Relaxed structures from a DFT study of Mo(CH3)F5 adsorbed on Mo(321)

They can include metastable forms and reference structures, such as a clean host or a free molecule. Learned potentials proposed many of the starting structures, and made any amorphous part.

A slab (CF5H3Mo67), relaxed in rev-vdW-DF2 with the first 30 atoms held:
76
Lattice="9.9571 0 0 -1.9914 11.1768 0 0 0 25" pbc="T T F"
Mo 0 0 6
Mo 7.966 1.863 6
Mo 5.974 3.726 6
Mo 3.983 5.588 6
Mo 1.991 7.451 6
Mo 0 9.314 6
Mo 2.987 0.532 6.841
Mo 0.996 2.395 6.841
Mo 8.961 4.258 6.841
Mo 6.97 6.121 6.841
Mo 4.978 7.983 6.841
Mo 2.987 9.846 6.841
Mo 5.974 1.065 7.683
Mo 3.983 2.927 7.683
Mo 1.991 4.79 7.683
Mo 0 6.653 7.683
Mo 7.966 8.516 7.683
Mo 5.974 10.379 7.683
Mo 8.961 1.597 8.525
Mo 6.97 3.46 8.525
Mo 4.978 5.322 8.525
Mo 2.987 7.185 8.525
Mo 0.996 9.048 8.525
Mo -0.996 10.911 8.525
Mo 3.983 0.266 9.366
Mo 1.991 2.129 9.366
Mo 0 3.992 9.366
Mo 7.966 5.854 9.366
Mo 5.974 7.717 9.366
Mo 3.983 9.58 9.366
Mo 6.993 0.797 10.211
Mo 5.003 2.651 10.215
Mo 3.009 4.517 10.216
Mo 1.018 6.38 10.214
Mo -0.977 8.237 10.203
Mo 6.989 10.107 10.211
Mo 0.053 10.618 11.048
Mo 0.053 1.312 11.062
Mo 8.009 3.18 11.074
Mo 6.013 5.026 11.055
Mo 4.014 6.915 11.085
Mo 2.032 8.766 11.065
Mo 3.038 1.825 11.905
Mo 1.044 3.708 11.907
Mo -0.975 5.563 11.909
Mo 6.987 7.415 11.865
Mo 5.02 9.298 11.903
Mo 3.029 11.12 11.923
Mo -0.029 7.974 12.725
Mo 7.978 9.835 12.71
Mo 7.988 0.533 12.765
Mo 6.021 2.4 12.759
Mo 4.028 4.25 12.755
Mo 2.002 6.103 12.778
Mo 0.985 1.078 13.456
Mo 8.99 2.914 13.472
Mo 6.991 4.793 13.543
Mo 5.019 6.657 13.452
Mo 0.967 10.341 13.567
Mo 2.959 8.508 13.658
Mo 4.003 1.601 14.205
Mo 2.018 3.423 14.228
Mo 5.998 9.045 14.19
Mo 4.004 10.918 14.225
Mo 0.15 5.269 14.33
Mo 7.973 7.23 14.264
Mo 0.776 7.923 15.424
F 7.9 5.428 15.455
F 0.451 9.983 15.546
F 2.823 7.814 15.646
F -1.243 8.051 16.011
F 0.825 5.985 16.163
C 0.983 8.389 17.537
H 1.762 9.161 17.602
H 0.028 8.761 17.923
H 1.296 7.47 18.05

A slab (CF5H3Mo67), relaxed in rev-vdW-DF2 with the first 30 atoms held:
76
Lattice="9.9571 0 0 -1.9914 11.1768 0 0 0 25" pbc="T T F"
Mo 0 0 6
Mo 7.966 1.863 6
Mo 5.974 3.726 6
Mo 3.983 5.588 6
Mo 1.991 7.451 6
Mo 0 9.314 6
Mo 2.987 0.532 6.841
Mo 0.996 2.395 6.841
Mo 8.961 4.258 6.841
Mo 6.97 6.121 6.841
Mo 4.978 7.983 6.841
Mo 2.987 9.846 6.841
Mo 5.974 1.065 7.683
Mo 3.983 2.927 7.683
Mo 1.991 4.79 7.683
Mo 0 6.653 7.683
Mo 7.966 8.516 7.683
Mo 5.974 10.379 7.683
Mo 8.961 1.597 8.525
Mo 6.97 3.46 8.525
Mo 4.978 5.322 8.525
Mo 2.987 7.185 8.525
Mo 0.996 9.048 8.525
Mo -0.996 10.911 8.525
Mo 3.983 0.266 9.366
Mo 1.991 2.129 9.366
Mo 0 3.992 9.366
Mo 7.966 5.854 9.366
Mo 5.974 7.717 9.366
Mo 3.983 9.58 9.366
Mo 6.994 0.787 10.22
Mo 4.995 2.65 10.212
Mo 3.005 4.521 10.211
Mo 1.01 6.386 10.191
Mo -0.975 8.25 10.217
Mo 6.994 10.11 10.21
Mo 7.995 3.163 11.046
Mo 0.042 1.315 11.073
Mo 6.004 5.052 11.082
Mo 4.017 6.912 11.06
Mo 2.043 8.757 11.052
Mo 0.062 10.628 11.066
Mo 3.032 1.855 11.922
Mo 0.99 3.716 11.87
Mo -0.972 5.56 11.859
Mo 7.017 7.436 11.894
Mo 5.025 9.257 11.927
Mo 3.035 11.136 11.924
Mo 3.993 4.255 12.75
Mo 1.974 6.108 12.729
Mo 0.026 7.967 12.729
Mo 7.998 0.532 12.76
Mo 6.001 2.389 12.767
Mo 7.992 9.855 12.767
Mo 1.014 1.028 13.457
Mo 8.988 2.938 13.534
Mo 7.016 4.783 13.451
Mo 1 10.401 13.47
Mo 4.969 6.618 13.616
Mo 2.966 8.484 13.62
Mo 7.997 7.17 14.178
Mo 6.011 9.059 14.228
Mo 4.011 10.904 14.22
Mo 4.013 1.603 14.258
Mo 2.063 3.488 14.312
Mo 0.017 5.357 14.293
Mo 2.922 5.752 15.415
F -0.006 3.508 15.474
F 2.627 7.93 15.549
F 4.987 5.894 15.581
H 2.934 2.599 16.02
H 4.537 3.497 16.029
F 0.892 6.021 16.003
C 3.444 3.637 16.147
H 3.22 3.808 17.212
F 3.04 6.081 17.298

A slab (CF5H3Mo67), relaxed in rev-vdW-DF2 with the first 30 atoms held:
76
Lattice="9.9571 0 0 -1.9914 11.1768 0 0 0 25" pbc="T T F"
Mo 0 0 6
Mo 7.966 1.863 6
Mo 5.974 3.726 6
Mo 3.983 5.588 6
Mo 1.991 7.451 6
Mo 0 9.314 6
Mo 2.987 0.532 6.841
Mo 0.996 2.395 6.841
Mo 8.961 4.258 6.841
Mo 6.97 6.121 6.841
Mo 4.978 7.983 6.841
Mo 2.987 9.846 6.841
Mo 5.974 1.065 7.683
Mo 3.983 2.927 7.683
Mo 1.991 4.79 7.683
Mo 0 6.653 7.683
Mo 7.966 8.516 7.683
Mo 5.974 10.379 7.683
Mo 8.961 1.597 8.525
Mo 6.97 3.46 8.525
Mo 4.978 5.322 8.525
Mo 2.987 7.185 8.525
Mo 0.996 9.048 8.525
Mo -0.996 10.911 8.525
Mo 3.983 0.266 9.366
Mo 1.991 2.129 9.366
Mo 0 3.992 9.366
Mo 7.966 5.854 9.366
Mo 5.974 7.717 9.366
Mo 3.983 9.58 9.366
Mo 6.989 0.798 10.214
Mo 5.004 2.652 10.218
Mo 3.014 4.517 10.211
Mo 1.018 6.387 10.225
Mo -0.978 8.241 10.193
Mo 6.983 10.115 10.208
Mo 0.045 10.611 11.047
Mo 0.041 1.305 11.065
Mo 8.007 3.176 11.069
Mo 6.023 5.035 11.069
Mo 4.021 6.918 11.091
Mo 2.038 8.761 11.085
Mo 7.004 7.437 11.849
Mo 3.026 1.83 11.897
Mo 1.036 3.702 11.895
Mo -0.97 5.575 11.904
Mo 5.019 9.31 11.907
Mo 3.012 11.118 11.925
Mo 2.01 6.094 12.745
Mo 7.979 9.827 12.708
Mo 7.984 0.545 12.766
Mo 6.009 2.364 12.763
Mo 4.02 4.246 12.761
Mo 0.01 7.981 12.76
Mo 0.957 1.103 13.454
Mo 8.943 2.96 13.498
Mo 7 4.832 13.492
Mo 5.06 6.654 13.455
Mo 0.919 10.336 13.548
Mo 2.96 8.505 13.72
Mo 3.957 1.621 14.208
Mo 1.994 3.408 14.231
Mo 6.043 9.043 14.167
Mo 0.083 5.254 14.269
Mo 8.002 7.27 14.312
Mo 3.947 10.927 14.253
F 2.822 7.038 15.401
Mo 1.044 8.119 15.555
H 3.947 9.338 15.613
F 0.399 10.057 15.603
F -1.102 8 15.983
C 2.866 9.408 16.038
F 0.589 6.141 16.052
H 2.548 10.444 16.245
H 3.075 8.904 16.994
F 0.998 8.262 17.488

A slab (CF5H3Mo67), relaxed in rev-vdW-DF2 with the first 30 atoms held:
76
Lattice="9.9571 0 0 -1.9914 11.1768 0 0 0 25" pbc="T T F"
Mo 0 0 6
Mo 7.966 1.863 6
Mo 5.974 3.726 6
Mo 3.983 5.588 6
Mo 1.991 7.451 6
Mo 0 9.314 6
Mo 2.987 0.532 6.841
Mo 0.996 2.395 6.841
Mo 8.961 4.258 6.841
Mo 6.97 6.121 6.841
Mo 4.978 7.983 6.841
Mo 2.987 9.846 6.841
Mo 5.974 1.065 7.683
Mo 3.983 2.927 7.683
Mo 1.991 4.79 7.683
Mo 0 6.653 7.683
Mo 7.966 8.516 7.683
Mo 5.974 10.379 7.683
Mo 8.961 1.597 8.525
Mo 6.97 3.46 8.525
Mo 4.978 5.322 8.525
Mo 2.987 7.185 8.525
Mo 0.996 9.048 8.525
Mo -0.996 10.911 8.525
Mo 3.983 0.266 9.366
Mo 1.991 2.129 9.366
Mo 0 3.992 9.366
Mo 7.966 5.854 9.366
Mo 5.974 7.717 9.366
Mo 3.983 9.58 9.366
Mo 6.99 0.79 10.216
Mo 5.002 2.653 10.218
Mo 3.011 4.521 10.22
Mo 1.01 6.376 10.194
Mo -0.976 8.248 10.212
Mo 6.994 10.109 10.215
Mo 0.044 1.309 11.059
Mo 8.006 3.171 11.075
Mo 6.014 5.052 11.078
Mo 4.017 6.905 11.078
Mo 2.035 8.749 11.059
Mo 0.051 10.622 11.06
Mo 3.024 1.85 11.918
Mo 1.01 3.716 11.886
Mo -0.976 5.579 11.878
Mo 7.004 7.436 11.899
Mo 5.014 9.265 11.92
Mo 3.025 11.138 11.909
Mo 4 4.245 12.737
Mo 1.985 6.09 12.734
Mo 0.002 7.961 12.715
Mo 7.976 0.517 12.764
Mo 5.994 2.388 12.764
Mo 7.984 9.856 12.767
Mo 0.969 1.083 13.475
Mo 8.987 2.948 13.455
Mo 6.997 4.821 13.475
Mo 0.973 10.403 13.467
Mo 4.969 6.628 13.586
Mo 2.932 8.528 13.589
Mo 3.987 1.556 14.232
Mo 7.974 7.202 14.207
Mo 6 9.042 14.221
Mo 3.998 10.899 14.21
Mo 2 3.431 14.34
Mo 0.096 5.392 14.323
F 2.602 7.859 15.542
F 4.478 6.203 15.57
Mo 2.459 5.77 15.659
F 3.397 3.967 15.97
F 0.566 6.577 16.022
H 1.036 2.982 16.311
C 0.859 4.086 16.316
H -0.245 4.234 16.279
H 1.19 4.449 17.301
F 2.641 6.068 17.559
